Relaxed surfaces of Cs2WO4 (Pnma)

Miller indices refer to the conventional cell with roughly a = 8.6 Å, b = 6.6 Å, c = 11.7 Å. A slab's termination, or an adsorbate's site, needn't be the most stable one. Unless it was free, the lattice is the bulk crystal's, which may come from another functional.

A (001) slab (8 Cs, 16 O and 4 W atoms), relaxed in r2SCAN with the first 14 atoms held:
28
Lattice="6.5734 0 0 0 8.5555 0 0 0 27.0863" pbc="T T F"
O 4.93 1.761 11.385
O 1.643 4.411 11.548
W 1.643 6.189 11.537
Cs 1.643 1.456 11.601
O 0.185 6.798 12.36
O 3.102 6.798 12.36
Cs 4.93 4.351 13.053
Cs 4.93 0.073 14.034
O 0.185 2.52 14.726
O 3.102 2.52 14.726
O 1.643 0.133 15.538
W 1.643 1.911 15.549
Cs 1.643 5.734 15.486
O 4.93 6.039 15.701
Cs 1.643 4.077 8.363
O 3.466 1.86 8.919
O 6.394 1.86 8.919
W 4.93 2.449 9.73
O 4.93 4.237 9.756
O 1.643 6.74 9.846
Cs 4.93 7.295 9.787
O 1.643 2.462 17.241
Cs 4.93 3.017 17.3
O 4.93 8.515 17.33
W 4.93 6.727 17.357
O 3.466 6.138 18.168
O 6.394 6.138 18.168
Cs 1.643 8.355 18.723

A (010) slab (16 Cs, 32 O and 8 W atoms), relaxed in r2SCAN with the first 24 atoms held:
56
Lattice="8.5555 0 0 0 11.6874 0 0 0 29.1576" pbc="T T F"
O 4.411 0.927 12.935
W 6.189 0.916 12.935
Cs 1.456 0.979 12.935
O 0.133 4.917 12.935
W 1.911 4.928 12.935
Cs 5.734 4.864 12.935
O 2.517 6.608 12.935
Cs 8.482 8.275 12.935
Cs 4.205 9.256 12.935
O 6.795 10.924 12.935
O 6.798 1.739 14.394
O 2.52 4.105 14.394
O 6.036 7.582 14.763
O 1.758 9.949 14.763
O 1.761 0.764 16.222
Cs 4.351 2.431 16.222
Cs 0.073 3.412 16.222
O 6.039 5.08 16.222
Cs 2.821 6.823 16.222
W 6.645 6.76 16.222
O 8.422 6.771 16.222
Cs 7.099 10.708 16.222
W 2.367 10.772 16.222
O 4.144 10.76 16.222
O 5.636 7.488 8.387
O 1.359 10.043 8.387
Cs 2.563 7.271 9.338
Cs 6.841 10.26 9.338
O 8.239 6.542 9.406
O 3.961 10.989 9.406
W 6.474 6.598 9.665
W 2.196 10.933 9.665
O 1.583 0.921 9.811
Cs 4.284 2.396 9.841
Cs 0.006 3.448 9.841
O 5.861 4.923 9.811
O 6.138 7.456 11.196
O 1.86 10.075 11.196
O 6.76 1.76 11.468
O 2.482 4.084 11.468
O 6.073 7.604 17.69
O 1.796 9.928 17.69
O 6.695 1.612 17.961
O 2.417 4.231 17.961
O 2.695 6.765 19.346
Cs 8.549 8.24 19.316
Cs 4.271 9.291 19.316
O 6.973 10.766 19.346
W 6.36 0.755 19.493
W 2.082 5.089 19.493
O 4.594 0.698 19.752
Cs 1.715 1.427 19.82
Cs 5.993 4.416 19.82
O 0.316 5.146 19.752
O 7.197 1.644 20.771
O 2.919 4.199 20.771

A (013) slab (32 Cs, 64 O and 16 W atoms), relaxed in r2SCAN with the first 48 atoms held:
112
Lattice="8.5555 0 0 0 22.9233 0 0 0 29.4243" pbc="T T F"
Cs 4.351 8.308 12.614
Cs 8.482 19.77 12.614
Cs 7.099 0.914 13.032
Cs 1.456 4.74 13.041
O 4.411 4.714 12.996
W 6.189 4.708 12.986
O 6.798 6.383 12.95
Cs 5.734 12.376 13.032
Cs 2.821 16.202 13.041
W 6.645 16.17 12.986
O 8.422 16.175 12.996
O 6.036 17.844 12.95
W 2.367 0.947 13.086
O 4.144 0.941 13.077
O 2.52 10.734 13.122
O 0.133 12.403 13.077
W 1.911 12.408 13.086
O 1.758 22.196 13.122
Cs 0.073 8.808 13.458
Cs 4.205 20.27 13.458
O 6.798 3.873 14.438
O 6.036 15.334 14.438
O 1.761 1.803 14.531
O 2.517 13.265 14.531
O 6.039 9.658 14.893
O 6.795 21.12 14.893
O 2.52 7.589 14.986
O 1.758 19.051 14.986
Cs 4.351 2.653 15.966
Cs 8.482 14.115 15.966
O 6.798 0.728 16.302
W 6.645 10.515 16.338
O 8.422 10.521 16.348
O 6.036 12.189 16.302
O 4.411 21.982 16.348
W 6.189 21.976 16.338
O 0.133 6.748 16.428
Cs 5.734 6.721 16.383
W 1.911 6.754 16.438
Cs 2.821 10.547 16.392
W 2.367 18.215 16.438
O 4.144 18.209 16.428
Cs 7.099 18.183 16.383
Cs 1.456 22.009 16.392
O 2.52 5.079 16.474
O 1.758 16.541 16.474
Cs 0.073 3.154 16.81
Cs 4.205 14.615 16.81
O 1.865 7.293 8.287
O 2.413 18.755 8.287
O 7.128 9.647 8.425
O 5.705 21.109 8.425
Cs 1.628 10.09 9.153
Cs 2.65 21.552 9.153
O 4.52 10.796 9.277
O 8.313 22.258 9.277
Cs 8.455 2.465 9.41
Cs 4.379 13.926 9.41
W 6.262 10.618 9.626
W 6.572 22.08 9.626
O 5.887 0.804 9.721
W 2.389 6.454 9.746
Cs 7.118 6.906 9.717
O 6.947 12.266 9.721
W 1.889 17.915 9.746
Cs 5.716 18.368 9.717
O 4.163 6.282 9.836
O 0.115 17.743 9.836
O 1.628 4.834 9.857
O 2.65 16.296 9.857
Cs 4.142 3.077 10.258
Cs 0.136 14.539 10.258
O 1.805 7.433 11.13
O 2.473 18.894 11.13
O 6.49 9.796 11.199
O 6.344 21.258 11.199
O 6.781 3.843 11.537
O 6.052 15.304 11.537
O 1.757 1.8 11.636
O 2.521 13.261 11.636
O 6.035 9.662 17.789
O 6.799 21.124 17.789
O 2.503 7.619 17.887
O 1.774 19.08 17.887
O 2.212 1.666 18.226
O 2.066 13.127 18.226
O 6.083 4.029 18.295
O 6.751 15.491 18.295
Cs 8.42 8.384 19.167
Cs 4.413 19.846 19.167
O 8.441 5.18 19.588
O 5.905 6.627 19.567
O 4.392 16.642 19.588
O 6.928 18.089 19.567
Cs 2.84 4.555 19.707
W 6.667 5.008 19.678
O 1.609 10.658 19.703
Cs 1.438 16.017 19.707
W 6.167 16.47 19.678
O 2.669 22.119 19.703
W 1.984 0.843 19.798
W 2.294 12.305 19.798
Cs 4.177 8.997 20.015
Cs 0.101 20.458 20.015
O 0.242 0.665 20.147
O 4.035 12.127 20.147
Cs 5.905 1.372 20.272
Cs 6.928 12.833 20.272
O 2.85 1.815 20.999
O 1.427 13.276 20.999
O 6.143 4.168 21.138
O 6.69 15.63 21.138

A (101) slab (16 Cs, 32 O and 8 W atoms), relaxed in r2SCAN with the first 24 atoms held:
56
Lattice="6.5734 0 0 0 14.4842 0 0 0 29.4043" pbc="T T F"
W 1.643 6.583 12.251
O 0.185 7.607 12.257
O 3.102 7.607 12.257
Cs 1.643 2.71 12.627
Cs 4.93 10.039 12.746
O 1.643 14.06 12.83
Cs 4.93 14.414 12.948
W 1.643 12.347 13.333
O 1.643 5.586 13.733
Cs 4.93 5.592 14.105
O 0.185 12.043 14.311
O 3.102 12.043 14.311
O 3.471 2.441 15.094
O 6.389 2.441 15.094
Cs 1.643 8.893 15.299
O 4.93 8.899 15.672
W 4.93 2.137 16.071
Cs 1.643 0.07 16.456
O 4.93 0.424 16.574
Cs 1.643 4.445 16.659
Cs 4.93 11.774 16.777
O 3.471 6.877 17.147
O 6.389 6.877 17.147
W 4.93 7.901 17.153
O 3.448 11.897 8.365
O 6.412 11.897 8.365
Cs 1.643 3.655 8.476
O 4.93 4.035 8.801
W 4.93 11.547 9.272
Cs 1.643 9.732 9.422
O 4.93 9.799 9.704
Cs 1.643 13.866 9.718
Cs 4.93 6.805 10.028
O 3.451 1.962 10.208
O 6.41 1.962 10.208
W 4.93 2.958 10.223
O 1.643 5.581 10.773
O 4.93 12.502 10.78
O 4.93 3.977 11.682
O 1.643 11.276 11.916
O 4.93 3.208 17.488
O 1.643 10.507 17.722
O 1.643 1.982 18.625
O 4.93 8.903 18.631
W 1.643 11.527 19.181
O 0.164 12.522 19.197
O 3.123 12.522 19.197
Cs 1.643 7.679 19.376
Cs 4.93 0.619 19.686
O 1.643 4.686 19.7
Cs 4.93 4.752 19.982
W 1.643 2.937 20.132
O 1.643 10.45 20.604
Cs 4.93 10.83 20.929
O 0.161 2.588 21.039
O 3.125 2.588 21.039
